Relaxed structures: In0.375Al0.375Ga0.25As0.1875P0.6875Sb0.125/InP on InP(001)

Each layer is strained to the substrate's lattice, and an alloy is one quasirandom cell.

Bulk In0.375Al0.375Ga0.25As0.1875P0.6875Sb0.125, strained in its (001) plane (6 Al, 3 As, 4 Ga, 6 In, 11 P and 2 Sb atoms), relaxed in r2SCAN+rVV10:
32
Lattice="8.3226 0 0 0 8.3226 0 0 0 11.1371" pbc="T T T"
Al 0.036 0.032 0.622
Al 0.058 4.136 0.551
Al 4.084 4.187 0.607
In 4.12 8.305 0.691
As 6.261 4.153 1.813
P 2.042 4.058 1.91
P 6.376 0.017 1.959
P 1.941 0.118 2.033
In 1.948 6.228 3.3
Ga 2.007 2.105 3.377
In 6.407 6.231 3.382
In 6.302 2.104 3.451
As 4.03 2.141 4.838
P 0.134 2.162 4.867
Sb 4.142 6.189 4.927
P 0.055 6.163 4.96
Al 0.164 4.148 6.208
In 0.042 0.013 6.343
Ga 3.987 4.051 6.377
In 4.146 0.112 6.504
P 2.021 4.143 7.731
Sb 6.278 4.131 7.68
P 2.048 0.005 7.911
P 6.291 0.002 7.898
Ga 1.995 2.099 9.081
Ga 2.052 6.214 9.098
Al 6.325 1.982 9.184
Al 6.262 6.315 9.203
As 4.136 2.159 10.36
P 4.119 6.165 10.393
P 0.027 2.068 10.457
P 0.039 6.255 10.477

A superlattice of the two layers (9 Al, 5 As, 5 Ga, 34 In, 40 P and 3 Sb atoms), relaxed in r2SCAN:
96
Lattice="8.3226 0 0 0 8.3226 0 0 0 34.3689" pbc="T T T"
Al 0.008 0.054 0.642
Al 0.063 4.12 0.581
Al 4.089 4.136 0.627
In 4.161 0.027 0.703
As 6.264 4.134 1.833
P 2.048 4.041 1.928
P 6.381 0.032 2.002
P 1.95 0.134 2.013
In 1.958 6.238 3.281
Ga 2.007 2.097 3.391
In 6.405 6.222 3.383
In 6.308 2.111 3.487
As 4.028 2.138 4.849
P 0.141 2.157 4.885
P 0.064 6.163 4.946
Sb 4.14 6.19 4.923
Al 0.168 4.152 6.202
In 0.042 0.003 6.346
Ga 3.985 4.053 6.37
In 4.148 0.108 6.505
P 2.023 4.144 7.717
Sb 6.279 4.133 7.669
P 2.05 0.001 7.907
P 6.291 8.321 7.899
Ga 1.996 2.104 9.063
Ga 2.053 6.207 9.084
Al 6.324 1.984 9.176
Al 6.26 6.31 9.196
As 4.13 2.164 10.347
P 0.033 2.071 10.437
P 4.114 6.155 10.377
P 0.042 6.246 10.455
Al 0.048 0.026 11.718
Al 0.054 4.135 11.674
Al 4.079 4.187 11.737
In 4.097 8.299 11.794
As 6.26 4.154 12.937
P 6.373 0.013 13.003
P 2.032 4.058 13.041
P 1.931 0.099 13.159
Ga 1.994 2.1 14.496
In 6.297 2.062 14.52
In 1.93 6.212 14.454
In 6.411 6.268 14.461
As 4.046 2.077 15.905
P 0.098 2.098 15.952
Sb 4.168 6.245 16.02
P 0.01 6.232 16.085
In 0.031 0.039 17.484
In 0.018 4.127 17.509
In 4.13 0.117 17.633
In 4.146 4.043 17.624
P 6.28 0.049 18.997
P 6.273 4.119 19.015
P 2.04 0.031 19.06
P 2.051 4.137 19.053
In 6.251 6.249 20.439
In 2.049 2.086 20.549
In 6.276 2.079 20.531
In 2.072 6.243 20.489
P 4.174 6.245 21.931
P 4.168 2.082 21.964
P 8.318 2.083 22.03
P 8.31 6.243 21.955
In 4.167 4.171 23.423
In 4.166 8.317 23.421
In 8.319 4.182 23.456
In 8.32 8.305 23.454
P 2.091 4.169 24.906
P 6.234 4.168 24.911
P 2.092 8.319 24.902
P 6.233 8.319 24.908
In 2.087 2.079 26.373
In 6.237 2.081 26.372
In 2.089 6.247 26.377
In 6.235 6.245 26.377
P 8.32 2.074 27.837
P 4.163 6.245 27.849
P -0.001 6.253 27.831
P 4.165 2.082 27.855
In 4.164 4.17 29.318
In 8.321 4.168 29.285
In 4.172 8.318 29.321
In 8.312 8.32 29.319
P 2.065 4.172 30.76
P 6.258 4.183 30.77
P 2.083 8.316 30.771
P 6.24 8.307 30.812
In 2.072 2.085 32.21
In 6.253 2.103 32.226
In 2.063 6.242 32.244
In 6.263 6.224 32.3
P 0.007 2.073 33.702
P 4.156 2.172 33.667
P 4.134 6.154 33.73
P 0.032 6.259 33.8
